Relaxed crystal structures

YZnSbTe (R3m), relaxed in r2SCAN+rVV10:
{"group": "R3m", "cell": {"a": 4.324, "c": 21.989}, "sites": [["Y", "3a", 0, 0, 0], ["Zn", "3a", 0, 0, 0.1369], ["Te", "3a", 0, 0, 0.2554], ["Sb", "3a", 0, 0, 0.7568]]}

YZnSbTe (P3m1), relaxed in r2SCAN+rVV10:
{"group": "P3m1", "cell": {"a": 4.364, "c": 7.046}, "sites": [["Y", "1a", 0, 0, 0], ["Sb", "1b", "1/3", "2/3", 0.2652], ["Zn", "1c", "2/3", "1/3", 0.3835], ["Te", "1c", "2/3", "1/3", 0.7572]]}

LaZnAsTe (R3m), relaxed in r2SCAN+rVV10:
{"group": "R3m", "cell": {"a": 4.236, "c": 22.723}, "sites": [["La", "3a", 0, 0, 0], ["Zn", "3a", 0, 0, 0.1322], ["Te", "3a", 0, 0, 0.2459], ["As", "3a", 0, 0, 0.7538]]}

ZnSnSe2 (R3m), relaxed in r2SCAN+rVV10:
{"group": "R3m", "cell": {"a": 4.009, "c": 22.586}, "sites": [["Sn", "3a", 0, 0, 0], ["Zn", "3a", 0, 0, 0.1539], ["Se", "3a", 0, 0, 0.2655], ["Se", "3a", 0, 0, 0.7856]]}

YZnSbTe (R3m), relaxed in r2SCAN+rVV10:
{"group": "R3m", "cell": {"a": 4.367, "c": 22.236}, "sites": [["Y", "3a", 0, 0, 0], ["Zn", "3a", 0, 0, 0.1518], ["Sb", "3a", 0, 0, 0.2643], ["Te", "3a", 0, 0, 0.7629]]}

YZnSbTe (P3m1), relaxed in r2SCAN+rVV10:
{"group": "P3m1", "cell": {"a": 4.382, "c": 7.307}, "sites": [["Y", "1a", 0, 0, 0], ["Te", "1b", "1/3", "2/3", 0.2863], ["Zn", "1c", "2/3", "1/3", 0.4472], ["Sb", "1c", "2/3", "1/3", 0.7897]]}

ZnGaSbTe (R3m), relaxed in r2SCAN+rVV10:
{"group": "R3m", "cell": {"a": 4.359, "c": 21.004}, "sites": [["Zn", "3a", 0, 0, 0], ["Ga", "3a", 0, 0, 0.5217], ["Sb", "3a", 0, 0, 0.644], ["Te", "3a", 0, 0, 0.1334]]}

HgZnTe2 (R3m), relaxed in r2SCAN+rVV10:
{"group": "R3m", "cell": {"a": 4.45, "c": 21.92}, "sites": [["Zn", "3a", 0, 0, 0], ["Hg", "3a", 0, 0, 0.5032], ["Te", "3a", 0, 0, 0.6309], ["Te", "3a", 0, 0, 0.12]]}
